Relaxed structures: Mg3Cu3As4

Biaxial strain was applied to Mg3Cu3As4 in the (001) plane. Positive strain is tensile. Indices refer to the conventional cell of the ordered crystal (P-43m). The atoms and the rest of the lattice relaxed, so that the only stress is the imposed one.

Mg3Cu3As4 (P-43m), +1% biaxial strain in the (001) plane, relaxed in PBE (GPAW):
{"group": "P-42m", "cell": {"a": 5.951, "c": 5.821}, "sites": [["As", "4n", 0.2836, 0.2836, 0.7156], ["Cu", "1d", 0.5, 0.5, 0], ["Cu", "2f", 0, 0.5, 0.5], ["Mg", "1c", 0, 0, 0.5], ["Mg", "2e", 0, 0.5, 0]]}

Mg3Cu3As4 (P-43m), +2% biaxial strain in the (001) plane, relaxed in PBE (GPAW):
{"group": "P-42m", "cell": {"a": 6.01, "c": 5.754}, "sites": [["As", "4n", 0.2833, 0.2833, 0.7151], ["Cu", "1d", 0.5, 0.5, 0], ["Cu", "2f", 0, 0.5, 0.5], ["Mg", "1c", 0, 0, 0.5], ["Mg", "2e", 0, 0.5, 0]]}

Mg3Cu3As4 (P-43m), +3% biaxial strain in the (001) plane, relaxed in PBE (GPAW):
{"group": "P-42m", "cell": {"a": 6.069, "c": 5.691}, "sites": [["As", "4n", 0.2832, 0.2832, 0.7144], ["Cu", "1d", 0.5, 0.5, 0], ["Cu", "2f", 0, 0.5, 0.5], ["Mg", "1c", 0, 0, 0.5], ["Mg", "2e", 0, 0.5, 0]]}

Mg3Cu3As4 (P-43m), +3% biaxial strain in the (001) plane, other dimensions held, relaxed in PBE (GPAW):
{"group": "P-42m", "cell": {"a": 6.069, "c": 5.892}, "sites": [["As", "4n", 0.2833, 0.2833, 0.7157], ["Cu", "1d", 0.5, 0.5, 0], ["Cu", "2f", 0, 0.5, 0.5], ["Mg", "1c", 0, 0, 0.5], ["Mg", "2e", 0, 0.5, 0]]}
